Relaxed structures from a DFT study of these cases:
- the reaction C3H8Cl2NSi* + H* → C3H9Cl2NSi at a full inhibitor layer of trichloro(propyl)silane (bound by Si(nPr)Cl3 + H* → SiC3H7Cl2* + HCl; 2.6 per nm²) on amorphous Si3N4 with 4.3 NH2 and 4.3 NH per nm²
- the reaction C3H7Cl2Si* + H* → C3H8 + Cl2Si* at a full inhibitor layer of trichloro(propyl)silane (bound by Si(nPr)Cl3 + H* → SiC3H7Cl2* + HCl; 2.6 per nm²) on amorphous Si3N4 with 4.3 NH2 and 4.3 NH per nm²

They can include metastable forms and reference structures, such as a clean host or a free molecule. Learned potentials proposed many of the starting structures, and made any amorphous part.

A slab (6 C, 4 Cl, 37 H, 45 N and 33 Si atoms), relaxed in r2SCAN+rVV10 with the first 39 atoms held:
125
Lattice="10.7284 0 0 0.5929 10.8538 0 0 0 30" pbc="T T F"
H 2.188 4.547 6
H 5.754 2.33 6.18
H 10.494 4.261 6.169
H 3.997 7.335 6.398
H 6.981 8.052 6.417
H 3.483 2.948 6.589
H 6.258 10.457 6.727
H 5.228 4.859 6.786
Si 1.007 4.577 6.898
H 1.956 8.568 7.009
H 10.335 1.802 7.178
N 3.734 6.919 7.282
Si 5.192 1.868 7.478
N 3.711 2.662 7.536
N 8.811 6.255 7.483
H 2.967 10.382 7.474
N 5.474 0.144 7.553
H 8.732 0.884 7.606
H 11.187 8.916 7.608
N 0.959 6.191 7.706
Si 7.428 7.49 7.714
N 8.138 0.096 7.828
Si 4.791 5.75 7.882
Si 2.231 7.385 7.867
N 10.335 8.554 8.019
N 1.193 3.546 8.275
Si 10.277 6.88 8.401
N 3.258 10.443 8.433
Si 10.619 2.415 8.501
N 6.178 6.616 8.522
Si 6.697 0.455 8.707
N 6.376 2.136 8.839
Si 2.889 3.427 8.774
Si 9.291 9.658 8.783
Si 8.696 4.95 8.914
N 7.897 8.588 8.904
N 9.094 3.269 8.985
N 3.942 4.813 9.137
N 2.371 7.853 9.543
Si 2.233 0.778 9.618
N 0.494 1.079 9.562
Si 3.505 9.247 9.637
Si 7.501 3.025 9.791
N 9.808 5.948 9.789
N 7.286 4.74 9.902
N 3.065 2.242 9.982
N 5.02 8.64 10.033
Si 6.674 8.982 10.089
Si 6.465 6.225 10.22
N 7.014 10.668 10.305
N 9.647 10.292 10.409
Si 3.994 5.039 10.839
N 3.348 10.527 10.823
Si 10.547 0.132 10.913
Si 2.037 6.979 11.086
N 5.069 6.257 11.24
N 7.07 7.654 11.185
N 7.762 2.232 11.285
N 2.363 5.257 11.275
Si 10.044 5.618 11.442
Si 3.683 2.395 11.603
N 4.702 3.717 11.601
Si 6.473 0.984 11.704
Si 4.78 7.917 11.657
N 0.963 9.56 11.729
N 10.52 3.972 11.784
N 0.463 6.875 11.771
Si 8.795 10.049 11.9
N 4.747 1.165 12.143
N 3.093 7.948 12.112
Si 9.369 2.63 12.212
N 10.453 1.23 12.269
Si 4.308 10.659 12.286
Si 1.469 4.174 12.381
N 2.237 2.602 12.547
H 5.167 3.944 12.471
N 8.686 5.846 12.47
Si 10.802 8.318 12.541
Si 7.958 7.347 12.648
N 9.161 8.575 12.638
N 5.194 9.248 12.704
N 7.237 0.067 12.873
Si 2.217 9.273 12.886
H 6.13 9.483 13.023
H 8.524 5.08 13.128
Si 1.245 1.355 13.229
N 2.914 10.781 13.364
N 8.71 3.095 13.718
N 1.546 4.902 13.922
H 1.411 5.898 14.014
N 1.076 8.509 13.969
H 7.942 2.536 14.068
N 7.155 7.532 14.156
H 9.376 3.273 14.458
H 7.41 8.447 14.525
Cl 4.551 5.877 14.616
H 1.141 4.409 14.704
N 0.72 1.9 14.768
H 10.699 1.37 15.195
H 1.459 2.04 15.445
Si 6.295 6.673 15.35
Si 0.681 8.662 15.592
Cl 9.994 10.171 15.861
Cl 7.357 5.044 16.044
Cl 10.434 6.954 16.211
H 2.674 9.854 16.227
H 5.321 8.626 16.394
H 2.798 8.14 16.592
C 2.133 9.01 16.677
C 5.925 7.793 16.777
H 7.829 8.821 16.769
H 5.286 7.245 17.479
C 7.176 8.321 17.489
H 7.755 7.478 17.877
C 1.804 9.295 18.144
H 1.149 10.169 18.206
H 6.291 10.15 18.244
H 1.234 8.458 18.56
C 6.852 9.291 18.617
H 3.637 10.365 18.589
H 3.7 8.648 18.971
C 3.055 9.528 18.982
H 7.766 9.664 19.084
H 6.25 8.81 19.391
H 2.805 9.75 20.021

A molecule (3 C, 2 Cl, 9 H, 1 N and 1 Si atoms), relaxed in r2SCAN+rVV10:
16
pbc="F F F"
H -1.674 0.8 -3.38
N -1.035 0.982 -2.622
H -0.769 1.955 -2.608
Si -1.221 0.146 -1.157
C 1.597 -0.497 1.936
C 0.265 -0.53 1.198
C 0.334 0.175 -0.159
H 1.918 0.531 2.116
H 2.379 -0.991 1.354
H 1.529 -1.001 2.901
H -0.049 -1.568 1.052
H -0.51 -0.061 1.811
H 1.117 -0.273 -0.782
H 0.619 1.226 -0.022
Cl -2.753 0.879 0.026
Cl -1.748 -1.772 -1.664

A slab (6 C, 6 Cl, 38 H, 46 N and 34 Si atoms), relaxed in r2SCAN+rVV10 with the first 39 atoms held:
130
Lattice="10.7284 0 0 0.5929 10.8538 0 0 0 30" pbc="T T F"
H 2.188 4.547 6
H 5.754 2.33 6.18
H 10.494 4.261 6.169
H 3.997 7.335 6.398
H 6.981 8.052 6.417
H 3.483 2.948 6.589
H 6.258 10.457 6.727
H 5.228 4.859 6.786
Si 1.007 4.577 6.898
H 1.956 8.568 7.009
H 10.335 1.802 7.178
N 3.734 6.919 7.282
Si 5.192 1.868 7.478
N 3.711 2.662 7.536
N 8.811 6.255 7.483
H 2.967 10.382 7.474
N 5.474 0.144 7.553
H 8.732 0.884 7.606
H 11.187 8.916 7.608
N 0.959 6.191 7.706
Si 7.428 7.49 7.714
N 8.138 0.096 7.828
Si 4.791 5.75 7.882
Si 2.231 7.385 7.867
N 10.335 8.554 8.019
N 1.193 3.546 8.275
Si 10.277 6.88 8.401
N 3.258 10.443 8.433
Si 10.619 2.415 8.501
N 6.178 6.616 8.522
Si 6.697 0.455 8.707
N 6.376 2.136 8.839
Si 2.889 3.427 8.774
Si 9.291 9.658 8.783
Si 8.696 4.95 8.914
N 7.897 8.588 8.904
N 9.094 3.269 8.985
N 3.942 4.813 9.137
N 2.371 7.853 9.543
N 0.559 1.129 9.509
Si 2.278 0.799 9.612
Si 3.497 9.253 9.617
Si 7.488 3.037 9.842
N 9.786 5.992 9.805
N 7.274 4.746 9.885
N 3.051 2.286 10.038
N 4.99 8.619 9.986
Si 6.643 8.922 10.043
Si 6.427 6.203 10.218
N 7.095 10.539 10.338
N 9.633 10.559 10.28
Si 10.526 0.281 10.825
Si 3.901 5.089 10.827
N 3.462 10.554 10.788
Si 1.96 7.056 11.103
N 7.022 7.602 11.132
N 5.003 6.276 11.205
N 2.275 5.333 11.29
N 7.755 2.508 11.482
Si 10.013 5.789 11.473
N 0.997 9.676 11.474
Si 8.429 10.369 11.485
Si 4.726 7.927 11.603
Si 3.605 2.459 11.685
N 4.581 3.811 11.69
N 10.493 4.152 11.827
N 0.392 7.084 11.82
N 3.048 7.983 12.111
N 4.746 1.289 12.226
N 10.469 1.376 12.164
Si 4.426 10.709 12.232
Si 9.43 2.784 12.27
N 8.995 8.904 12.316
Si 1.403 4.265 12.435
Si 10.664 8.651 12.395
N 8.688 6.058 12.54
Si 6.447 1.783 12.561
H 4.956 4.099 12.588
Si 7.939 7.573 12.57
N 5.279 9.269 12.563
N 2.16 2.688 12.683
Si 2.2 9.391 12.694
N 7.381 0.392 12.866
Si 1.214 1.304 13.216
N 2.976 10.824 13.242
H 8.677 5.454 13.354
H 5.758 9.158 13.445
H 8.017 10.773 13.756
N 9.123 3.174 13.924
N 0.905 8.99 13.851
N 6.245 2.726 14.002
N 1.306 4.902 14.034
H 6.971 3.428 14.139
H 1.06 5.88 14.141
N 7.246 7.872 14.147
H 9.845 3.728 14.375
Cl 4.905 5.972 14.44
H 8.692 2.527 14.569
H 7.789 8.623 14.573
H 2.07 4.686 14.661
N 0.546 0.951 14.782
H 3.305 2.954 15.046
H 10.489 1.528 15.062
Si 0.836 10.126 15.118
Cl 5.177 0.142 15.353
Si 6.473 6.949 15.355
Si 5.528 2.183 15.46
Cl 9.644 10.099 15.917
C 3.927 2.957 15.952
Cl 7.775 5.523 16.077
H 4.132 4.007 16.189
H 4.995 8.553 16.379
H 1.247 3.127 16.616
Cl 2.092 9.496 16.619
H 2.909 1.265 16.816
C 5.757 7.874 16.781
Cl 6.899 2.353 16.994
C 3.177 2.284 17.105
H 7.311 9.345 17.097
H 5.205 7.127 17.367
C 1.915 3.052 17.477
C 6.731 8.632 17.687
H 2.152 4.067 17.807
H 3.835 2.204 17.977
H 7.452 7.933 18.121
H 1.371 2.554 18.281
H 5.304 10.111 18.359
C 5.997 9.385 18.789
H 5.419 8.701 19.414
H 6.695 9.924 19.433
